Relaxed surfaces of MgAg7Zn4 (Cmmm)

Miller indices refer to the conventional cell with roughly a = 4.5 Å, b = 13.5 Å, c = 6.4 Å. A slab's termination, or an adsorbate's site, needn't be the most stable one. Unless it was free, the lattice is the bulk crystal's, which may come from another functional.

A (132) slab (35 Ag, 5 Mg and 20 Zn atoms), relaxed in r2SCAN with the first 12 atoms held:
60
Lattice="9.5114 0 0 -3.3623 9.1782 0 0 0 23.4778" pbc="T T F"
Ag 1.961 0.718 11.739
Zn 0.939 3.711 11.673
Ag 7.814 4.468 11.669
Mg 5.035 5.307 11.739
Ag 6.555 7.596 11.719
Zn 3.979 8.323 11.696
Ag 1.366 9.053 11.656
Ag 8.705 1.562 11.822
Zn 6.091 2.291 11.782
Ag 3.515 3.019 11.758
Ag 2.257 6.147 11.809
Zn -0.38 6.903 11.805
Mg 1.178 4.093 7.12
Ag -0.357 1.819 7.212
Ag 2.667 6.411 7.22
Ag 4.226 8.726 7.206
Zn 6.497 2.16 7.256
Zn -0.002 6.801 7.281
Ag 4.742 0.027 7.431
Zn 2.123 0.734 7.38
Ag 3.874 2.875 7.376
Ag 7.821 4.605 7.41
Zn 5.156 5.315 7.433
Ag -2.631 7.497 7.352
Ag 1.536 2.429 9.432
Mg 0.024 0.112 9.453
Zn 8.414 2.969 9.503
Ag 5.8 3.649 9.509
Ag 3.107 4.707 9.461
Ag 4.627 7.035 9.452
Zn 1.981 7.531 9.504
Ag -0.647 8.25 9.509
Zn 4.044 1.482 9.644
Zn 7.152 6.064 9.601
Ag 6.717 0.767 9.655
Ag 0.289 5.352 9.658
Ag 6.716 0.67 13.823
Ag 0.27 5.263 13.819
Zn 6.026 9.133 13.834
Zn 2.918 4.551 13.876
Mg 3.898 1.325 14.024
Ag 1.206 2.365 13.969
Zn 8.089 3.083 13.974
Ag 5.443 3.58 14.026
Ag 6.963 5.908 14.016
Ag 4.271 6.965 13.969
Zn 1.657 7.646 13.975
Ag -0.977 8.186 14.045
Ag 8.691 1.409 16.047
Zn 4.915 5.299 16.044
Zn 1.798 0.702 16.098
Ag 3.19 3.118 16.126
Ag 2.25 6.01 16.067
Ag 6.197 7.739 16.102
Zn 0.562 3.814 16.197
Zn 3.574 8.454 16.222
Ag 5.844 1.889 16.272
Ag 7.403 4.204 16.258
Ag 0.916 8.795 16.265
Mg -0.619 6.521 16.358

A (112) slab (35 Ag, 5 Mg and 20 Zn atoms), relaxed in r2SCAN with the first 20 atoms held:
60
Lattice="7.2917 0 0 -2.9058 10.6587 0 0 0 26.1282" pbc="T T F"
Zn 4.461 1.216 11.412
Ag 3.5 3.822 11.36
Zn 3.053 6.558 11.42
Ag 2.047 9.141 11.374
Zn 1.377 2.363 12.214
Zn -0.12 7.681 12.205
Ag 0.886 5.097 12.251
Ag -0.567 10.416 12.266
Ag 6.565 0.93 13.042
Mg 5.839 3.58 13.064
Ag 5.112 6.229 13.086
Ag 4.386 8.909 13.064
Ag 3.5 2.062 13.877
Zn 3.008 4.796 13.914
Ag 2.047 7.402 13.863
Zn 1.6 10.137 13.923
Zn 1.333 0.602 14.708
Zn -0.075 5.943 14.716
Ag 0.886 3.337 14.768
Ag -0.567 8.677 14.754
Zn 2.732 0.571 7.517
Ag 2.143 3.283 7.488
Zn 1.368 5.907 7.54
Ag 0.663 8.587 7.475
Mg -1.48 6.861 7.832
Ag 0.007 1.533 7.963
Ag -0.715 4.237 7.987
Ag -2.181 9.523 7.977
Zn 4.57 2.574 8.452
Zn 3.062 7.947 8.595
Ag 2.223 10.604 8.731
Ag 3.722 5.259 8.754
Zn 1.294 4.257 9.801
Zn -0.115 9.587 9.805
Ag 2.288 1.648 9.879
Ag 0.836 6.98 9.9
Ag 6.5 2.597 10.477
Ag 5.096 7.945 10.453
Mg -2.891 10.609 10.523
Ag -1.399 5.297 10.553
Ag 5.785 1.862 15.575
Mg 4.371 7.209 15.605
Ag 5.177 4.562 15.651
Ag 3.676 9.873 15.675
Ag 3.549 0.18 16.228
Ag 2.098 5.511 16.249
Zn 3.092 2.902 16.328
Zn 1.595 8.231 16.324
Ag 0.664 1.9 17.374
Ag -0.742 7.214 17.397
Zn -1.582 9.871 17.533
Zn -0.184 4.585 17.677
Ag 5.1 2.923 18.141
Ag 4.379 5.627 18.165
Ag 3.661 8.295 18.152
Mg 5.866 0.298 18.296
Zn 3.018 1.252 18.588
Ag 2.242 3.876 18.64
Zn 1.654 6.589 18.611
Ag 0.817 9.231 18.653
